Relaxed surfaces of La3Cu4Sn4 (Immm)

Miller indices refer to the conventional cell with roughly a = 4.6 Å, b = 7.1 Å, c = 15.2 Å. A slab's termination, or an adsorbate's site, needn't be the most stable one. Unless it was free, the lattice is the bulk crystal's, which may come from another functional.

A (011) slab (8 Cu, 6 La and 8 Sn atoms), relaxed in RPBE:
22
Lattice="4.7206 0 0 2.3603 8.5347 0 0 0 26.9299" pbc="T T F"
Sn 2.36 1.984 7.894
La 2.36 8.169 8.009
Cu 2.36 4.567 8.6
Sn 4.721 6.148 9.005
La 4.721 3.004 10.02
Cu 2.36 0.256 10.054
Cu 2.36 6.119 10.507
Sn 4.721 0.059 11.651
Sn 2.36 3.973 12.135
Cu 2.36 1.291 12.406
La 4.721 6.468 12.658
La 4.721 2.637 14.271
Cu 2.36 7.814 14.524
Sn 2.36 5.132 14.794
Sn 2.36 0.511 15.279
Cu 2.36 2.985 16.423
Cu 4.721 0.314 16.876
La 4.721 6.1 16.91
Sn 4.721 2.957 17.924
Cu 2.36 4.537 18.33
La 2.36 0.936 18.921
Sn 2.36 7.12 19.036

A (011) slab with H added as an adsorbate (16 Cu, 1 H, 12 La and 16 Sn atoms), relaxed in RPBE with the first 22 atoms held:
45
Lattice="2.3603 8.5347 0 -9.4412 0 0 0 0 26.9299" pbc="T T F"
Sn -7.081 1.984 6.644
Sn -2.36 1.984 6.644
La -7.081 8.169 6.759
La -2.36 8.169 6.759
Cu -7.081 4.567 7.35
Cu -2.36 4.567 7.35
Sn -4.721 6.148 7.755
Sn 0 6.148 7.755
Cu -7.081 0.256 8.804
Cu -2.36 0.256 8.804
La -4.721 3.004 8.77
La 0 3.004 8.77
Cu -7.081 6.119 9.257
Cu -2.36 6.119 9.257
Sn -4.721 0.059 10.401
Sn 0 0.059 10.401
Sn -7.081 3.973 10.885
Sn -2.36 3.973 10.885
Cu -7.081 1.291 11.156
Cu -2.36 1.291 11.156
La -4.721 6.468 11.408
La 0 6.468 11.408
La -4.716 2.659 13.026
La -0.002 2.651 13.026
Cu -7.079 7.829 13.27
Cu -2.359 7.833 13.253
Sn -7.089 5.142 13.532
Sn -2.349 5.151 13.54
Sn -7.076 0.531 14.03
Sn -2.354 0.528 14.037
Cu -7.075 3.013 15.175
Cu -2.364 3.007 15.17
Cu -4.72 0.318 15.604
Cu 0.026 0.284 15.647
La -4.735 6.095 15.61
La 0.02 6.114 15.667
Sn -4.715 2.966 16.665
Sn -0.001 2.958 16.67
Cu -7.062 4.517 17.115
Cu -2.359 4.554 17.069
La -2.365 0.936 17.648
La -7.079 0.967 17.669
Sn -2.411 7.137 17.748
H 0.447 7.17 17.82
Sn -7.005 7.097 17.869

A (011) slab with H added as an adsorbate (16 Cu, 1 H, 12 La and 16 Sn atoms), relaxed in RPBE with the first 22 atoms held:
45
Lattice="2.3603 8.5347 0 -9.4412 0 0 0 0 26.9299" pbc="T T F"
Sn -7.081 1.984 6.644
Sn -2.36 1.984 6.644
La -7.081 8.169 6.759
La -2.36 8.169 6.759
Cu -7.081 4.567 7.35
Cu -2.36 4.567 7.35
Sn -4.721 6.148 7.755
Sn 0 6.148 7.755
Cu -7.081 0.256 8.804
Cu -2.36 0.256 8.804
La -4.721 3.004 8.77
La 0 3.004 8.77
Cu -7.081 6.119 9.257
Cu -2.36 6.119 9.257
Sn -4.721 0.059 10.401
Sn 0 0.059 10.401
Sn -7.081 3.973 10.885
Sn -2.36 3.973 10.885
Cu -7.081 1.291 11.156
Cu -2.36 1.291 11.156
La -4.721 6.468 11.408
La 0 6.468 11.408
La -4.72 2.648 13.027
La 0 2.651 13.027
Cu -7.081 7.827 13.266
Cu -2.362 7.81 13.295
Sn -2.357 5.124 13.524
Sn -7.073 5.149 13.552
Sn -7.078 0.529 14.03
Sn -2.361 0.524 14.022
Cu -7.085 3.012 15.192
Cu -2.361 3.001 15.188
Cu -4.721 0.328 15.634
Cu 0.005 0.404 15.568
La -4.672 6.087 15.627
La -0.043 6.088 15.626
Sn -4.721 2.947 16.689
Sn -0.001 2.962 16.716
Cu -2.363 4.525 17.121
Cu -7.072 4.442 17.183
Sn -7.082 7.104 17.577
La -7.096 0.931 17.706
La -2.348 0.939 17.695
Sn -2.358 7.127 17.774
H -7.061 8.355 18.961

A (011) slab with O added as an adsorbate (16 Cu, 12 La, 1 O and 16 Sn atoms), relaxed in RPBE with the first 22 atoms held:
45
Lattice="2.3603 8.5347 0 -9.4412 0 0 0 0 26.9299" pbc="T T F"
Sn -7.081 1.984 6.644
Sn -2.36 1.984 6.644
La -7.081 8.169 6.759
La -2.36 8.169 6.759
Cu -7.081 4.567 7.35
Cu -2.36 4.567 7.35
Sn -4.721 6.148 7.755
Sn 0 6.148 7.755
Cu -7.081 0.256 8.804
Cu -2.36 0.256 8.804
La -4.721 3.004 8.77
La 0 3.004 8.77
Cu -7.081 6.119 9.257
Cu -2.36 6.119 9.257
Sn -4.721 0.059 10.401
Sn 0 0.059 10.401
Sn -7.081 3.973 10.885
Sn -2.36 3.973 10.885
Cu -7.081 1.291 11.156
Cu -2.36 1.291 11.156
La -4.721 6.468 11.408
La 0 6.468 11.408
La -4.734 2.62 13.028
La 0.015 2.641 13.025
Cu -7.069 7.809 13.28
Cu -2.373 7.791 13.368
Sn -7.033 5.136 13.542
Sn -2.404 5.111 13.529
Sn -2.335 0.511 13.979
Sn -7.085 0.514 14.071
Cu -7.078 3.003 15.182
Cu -2.386 2.984 15.176
La -0.04 6.084 15.529
Cu -0.036 0.245 15.669
Cu -4.573 0.344 15.692
La -4.665 6.135 15.82
Sn 0.014 2.942 16.613
Sn -4.748 2.948 16.685
Cu -2.269 4.479 17.138
Cu -7.121 4.559 17.077
La -2.354 1.015 17.717
O -4.342 7.308 17.747
La -7.111 0.875 17.812
Sn -7.424 7.063 17.866
Sn -2.084 7.017 18.006

A (011) slab with O added as an adsorbate (16 Cu, 12 La, 1 O and 16 Sn atoms), relaxed in RPBE with the first 22 atoms held:
45
Lattice="2.3603 8.5347 0 -9.4412 0 0 0 0 26.9299" pbc="T T F"
Sn -7.081 1.984 6.644
Sn -2.36 1.984 6.644
La -7.081 8.169 6.759
La -2.36 8.169 6.759
Cu -7.081 4.567 7.35
Cu -2.36 4.567 7.35
Sn -4.721 6.148 7.755
Sn 0 6.148 7.755
Cu -7.081 0.256 8.804
Cu -2.36 0.256 8.804
La -4.721 3.004 8.77
La 0 3.004 8.77
Cu -7.081 6.119 9.257
Cu -2.36 6.119 9.257
Sn -4.721 0.059 10.401
Sn 0 0.059 10.401
Sn -7.081 3.973 10.885
Sn -2.36 3.973 10.885
Cu -7.081 1.291 11.156
Cu -2.36 1.291 11.156
La -4.721 6.468 11.408
La 0 6.468 11.408
La 0.01 2.633 12.929
La -4.728 2.637 13.006
Cu -7.131 7.742 13.398
Cu -2.323 7.776 13.364
Sn -2.352 5.083 13.543
Sn -7.087 5.061 13.71
Sn -7.102 0.415 13.812
Sn -2.349 0.591 13.941
Cu -6.933 2.58 15.251
Cu -2.465 3.009 15.284
Cu 0.056 0.497 15.604
La -0.154 6.324 15.638
Cu -4.809 0.492 15.656
La -4.577 6.212 15.665
Sn 0.031 3.134 16.328
Cu -7.056 4.523 16.675
Sn -4.716 2.965 16.846
Cu -2.348 4.7 17.157
Sn -7.08 7.003 17.498
Sn -2.377 7.39 17.902
La -1.891 1.126 18.196
La -7.549 1.102 18.252
O -0.014 1.331 19.238

A (011) slab with O added as an adsorbate (16 Cu, 12 La, 1 O and 16 Sn atoms), relaxed in RPBE with the first 22 atoms held:
45
Lattice="2.3603 8.5347 0 -9.4412 0 0 0 0 26.9299" pbc="T T F"
Sn -7.081 1.984 6.644
Sn -2.36 1.984 6.644
La -7.081 8.169 6.759
La -2.36 8.169 6.759
Cu -7.081 4.567 7.35
Cu -2.36 4.567 7.35
Sn -4.721 6.148 7.755
Sn 0 6.148 7.755
Cu -7.081 0.256 8.804
Cu -2.36 0.256 8.804
La -4.721 3.004 8.77
La 0 3.004 8.77
Cu -7.081 6.119 9.257
Cu -2.36 6.119 9.257
Sn -4.721 0.059 10.401
Sn 0 0.059 10.401
Sn -7.081 3.973 10.885
Sn -2.36 3.973 10.885
Cu -7.081 1.291 11.156
Cu -2.36 1.291 11.156
La -4.721 6.468 11.408
La 0 6.468 11.408
La -4.722 2.638 13.009
La 0.003 2.646 12.998
Cu -7.094 7.825 13.211
Cu -2.35 7.792 13.354
Sn -2.369 5.102 13.52
Sn -7.073 5.139 13.598
Sn -7.081 0.494 13.99
Sn -2.361 0.549 14
Cu -6.979 2.928 15.183
Cu -2.448 3.012 15.237
Cu 0.004 0.35 15.517
La -4.622 6.089 15.649
La -0.11 6.158 15.611
Cu -4.731 0.377 15.68
Sn 0.009 3.004 16.488
Sn -4.715 2.891 16.799
Cu -7.061 4.334 17.17
Cu -2.362 4.571 17.173
Sn -7.088 6.976 17.509
Sn -2.362 7.232 17.814
La -7.436 0.883 17.993
La -2.006 0.909 17.985
O -0.008 0.255 18.897

A (011) slab (16 Cu, 12 La and 16 Sn atoms), relaxed in RPBE with the first 22 atoms held:
44
Lattice="2.3603 8.5347 0 -9.4412 0 0 0 0 26.9299" pbc="T T F"
Sn -7.081 1.984 6.644
Sn -2.36 1.984 6.644
La -7.081 8.169 6.759
La -2.36 8.169 6.759
Cu -7.081 4.567 7.35
Cu -2.36 4.567 7.35
Sn -4.721 6.148 7.755
Sn 0 6.148 7.755
Cu -7.081 0.256 8.804
Cu -2.36 0.256 8.804
La -4.721 3.004 8.77
La 0 3.004 8.77
Cu -7.081 6.119 9.257
Cu -2.36 6.119 9.257
Sn -4.721 0.059 10.401
Sn 0 0.059 10.401
Sn -7.081 3.973 10.885
Sn -2.36 3.973 10.885
Cu -7.081 1.291 11.156
Cu -2.36 1.291 11.156
La -4.721 6.468 11.408
La 0 6.468 11.408
La -4.72 2.647 13.023
La 0 2.646 13.024
Cu -7.082 7.815 13.274
Cu -2.362 7.815 13.273
Sn -7.075 5.136 13.541
Sn -2.353 5.136 13.542
Sn -7.08 0.518 14.026
Sn -2.36 0.516 14.026
Cu -7.083 2.993 15.177
Cu -2.362 2.991 15.174
Cu -4.717 0.309 15.619
Cu 0.002 0.307 15.619
La -4.718 6.098 15.655
La 0.006 6.097 15.657
Sn -4.72 2.945 16.659
Sn -0.001 2.944 16.662
Cu -7.077 4.541 17.093
Cu -2.358 4.541 17.086
La -7.082 0.931 17.686
La -2.36 0.931 17.686
Sn -7.076 7.129 17.789
Sn -2.357 7.126 17.783
